Relaxed crystal structures

AsTeSe3 (P21/m), relaxed in r2SCAN+rVV10:
{"group": "P2_1/m", "cell": {"a": 6.105, "b": 4.115, "c": 10.851, "beta": 95.97}, "sites": [["As", "2e", 0.2387, 0.25, 0.0142], ["Te", "2e", 0.3627, 0.25, 0.3521], ["Se", "2e", 0.587, 0.25, 0.8296], ["Se", "2e", 0.7428, 0.25, 0.4542], ["Se", "2e", 0.9106, 0.25, 0.1267]]}

BiTeSe3 (P21/m), relaxed in r2SCAN+rVV10:
{"group": "P2_1/m", "cell": {"a": 6.874, "b": 4.35, "c": 10.544, "beta": 99.24}, "sites": [["Bi", "2e", 0.2366, 0.25, -0.012], ["Te", "2e", 0.3842, 0.25, 0.3507], ["Se", "2e", 0.5661, 0.25, 0.8325], ["Se", "2e", 0.7226, 0.25, 0.4725], ["Se", "2e", 0.951, 0.25, 0.1608]]}

SbTeS3 (P21/m), relaxed in r2SCAN+rVV10:
{"group": "P2_1/m", "cell": {"a": 6.101, "b": 3.963, "c": 11.139, "beta": 96.18}, "sites": [["Sb", "2e", 0.2585, 0.25, 0.0143], ["Te", "2e", 0.3614, 0.25, 0.362], ["S", "2e", 0.576, 0.25, 0.8351], ["S", "2e", 0.7173, 0.25, 0.4482], ["S", "2e", 0.9216, 0.25, 0.1269]]}

BiTeS3 (P21/m), relaxed in r2SCAN+rVV10:
{"group": "P2_1/m", "cell": {"a": 6.654, "b": 4.218, "c": 10.062, "beta": 97.21}, "sites": [["Bi", "2e", 0.2385, 0.25, -0.0154], ["Te", "2e", 0.3775, 0.25, 0.3524], ["S", "2e", 0.5782, 0.25, 0.8281], ["S", "2e", 0.7056, 0.25, 0.4617], ["S", "2e", 0.9442, 0.25, 0.1535]]}

SbTeSe3 (P-1), relaxed in r2SCAN+rVV10:
{"group": "P-1", "cell": {"a": 6.643, "b": 4.155, "c": 11.674, "alpha": 83.68, "beta": 100.92, "gamma": 86.81}, "sites": [["Sb", "2i", 0.2513, 0.264, 0.0138], ["Te", "2i", 0.3805, 0.2755, 0.3554], ["Se", "2i", 0.5433, 0.3424, 0.8318], ["Se", "2i", 0.7324, 0.2393, 0.4666], ["Se", "2i", 0.9551, 0.227, 0.1354]]}

SbTeSe3 (P-1), relaxed in vdW-DF-cx:
{"group": "P-1", "cell": {"a": 5.716, "b": 4, "c": 12.028, "alpha": 85.73, "beta": 100.97, "gamma": 91.94}, "sites": [["Sb", "2i", 0.2121, 0.2911, -0.087], ["Te", "2i", 0.4924, 0.3375, 0.3517], ["Se", "2i", 0.7253, 0.2539, 0.9039], ["Se", "2i", 0.7951, 0.2914, 0.5367], ["Se", "2i", 0.879, 0.1818, 0.2532]]}

SbTeSe3 (P-1), relaxed in r2SCAN+rVV10:
{"group": "P-1", "cell": {"a": 6.147, "b": 4.102, "c": 11.56, "alpha": 85.19, "beta": 101.66, "gamma": 97.42}, "sites": [["Sb", "2i", 0.2198, 0.3549, -0.0783], ["Te", "2i", 0.5114, 0.324, 0.3522], ["Se", "2i", 0.7906, 0.2292, 0.895], ["Se", "2i", 0.7681, 0.3088, 0.5452], ["Se", "2i", 0.8456, 0.1482, 0.2516]]}
